Relaxed crystal structures

MgVSi2O6 (C2/c), relaxed in r2SCAN:
{"group": "C2/c", "cell": {"a": 10.119, "b": 8.836, "c": 5.301, "beta": 111.8}, "sites": [["Mg", "4e", 0, 0.2633, 0.25], ["V", "4e", 0, 0.9114, 0.25], ["Si", "8f", 0.2054, 0.4098, 0.6967], ["O", "8f", 0.1179, 0.2563, 0.6527], ["O", "8f", 0.1227, 0.0988, 0.1744], ["O", "8f", 0.1521, 0.5317, 0.8752]]}

MgVSi2O6 (C2/c), relaxed in BEEF-vdW:
{"group": "C2/c", "cell": {"a": 10.23, "b": 8.963, "c": 5.368, "beta": 111.73}, "sites": [["Mg", "4e", 0, 0.2637, 0.25], ["V", "4e", 0, 0.91, 0.25], ["Si", "8f", 0.2056, 0.4102, 0.6988], ["O", "8f", 0.1178, 0.2581, 0.6519], ["O", "8f", 0.1231, 0.0989, 0.1738], ["O", "8f", 0.1529, 0.5299, 0.8796]]}

MgFeSi2O6 (C2/c), relaxed in r2SCAN:
{"group": "C2/c", "cell": {"a": 9.483, "b": 8.87, "c": 4.961, "beta": 100.95}, "sites": [["Mg", "4e", 0, 0.2715, 0.25], ["Fe", "4e", 0, 0.9108, 0.25], ["Si", "8f", 0.1988, 0.4089, 0.785], ["O", "8f", 0.1178, 0.2677, 0.6301], ["O", "8f", 0.1273, 0.0972, 0.1515], ["O", "8f", 0.1462, 0.4411, 1.084]]}

MgCoGe2O6 (C2/c), relaxed in r2SCAN:
{"group": "C2/c", "cell": {"a": 9.626, "b": 8.916, "c": 5.176, "beta": 100.14}, "sites": [["Mg", "4e", 0, 0.2327, 0.25], ["Co", "4e", 0, 0.593, 0.25], ["Ge", "8f", 0.1984, 0.0947, 0.7913], ["O", "8f", 0.1161, 0.2433, 0.6154], ["O", "8f", 0.1173, 0.4079, 0.1339], ["O", "8f", 0.1378, 0.0709, 0.1009]]}

MgNiSi2O6 (C2/c), relaxed in r2SCAN:
{"group": "C2/c", "cell": {"a": 9.375, "b": 8.769, "c": 4.964, "beta": 101.99}, "sites": [["Mg", "4e", 0, 0.2682, 0.25], ["Ni", "4e", 0, 0.9058, 0.25], ["Si", "8f", 0.2005, 0.4097, 0.7902], ["O", "8f", 0.1226, 0.0918, 0.1407], ["O", "8f", 0.1208, 0.2655, 0.6327], ["O", "8f", 0.1458, 0.4402, 1.0856]]}

La2MgMoO6 (P-1), relaxed in r2SCAN:
{"group": "P-1", "cell": {"a": 5.569, "b": 5.583, "c": 5.595, "alpha": 90.08, "beta": 119.77, "gamma": 118.67}, "sites": [["La", "2i", 0.4909, 0.238, 0.7389], ["Mg", "1a", 0, 0, 0], ["Mo", "1g", 0, 0.5, 0.5], ["O", "2i", 0.02, 0.8108, 0.7038], ["O", "2i", 0.0874, 0.3461, 0.8372], ["O", "2i", 0.4977, 0.202, 0.3072]]}

La2MgVO6 (R-3), relaxed in r2SCAN:
{"group": "R-3", "cell": {"a": 5.568, "c": 13.264}, "sites": [["La", "6c", 0, 0, 0.2506], ["Mg", "3a", 0, 0, 0], ["V", "3b", 0, 0, 0.5], ["O", "18f", 0.01, 0.439, 0.2476]]}

La2MgCrO6 (P-1), relaxed in r2SCAN:
{"group": "P-1", "cell": {"a": 5.417, "b": 5.481, "c": 5.495, "alpha": 119.9, "beta": 118.86, "gamma": 90.08}, "sites": [["La", "2i", 0.2468, 0.7518, 0.4965], ["Mg", "1a", 0, 0, 0], ["Cr", "1e", 0.5, 0.5, 0], ["O", "2i", 0.2016, 0.6829, 0.9665], ["O", "2i", 0.2415, 0.2019, 0.5102], ["O", "2i", 0.3292, 0.2546, 0.0635]]}

La2MgMnO6 (R-3), relaxed in r2SCAN:
{"group": "R-3", "cell": {"a": 5.51, "c": 13.27}, "sites": [["La", "6c", 0, 0, 0.2505], ["Mg", "3a", 0, 0, 0], ["Mn", "3b", 0, 0, 0.5], ["O", "18f", 0.0138, 0.4486, 0.2479]]}
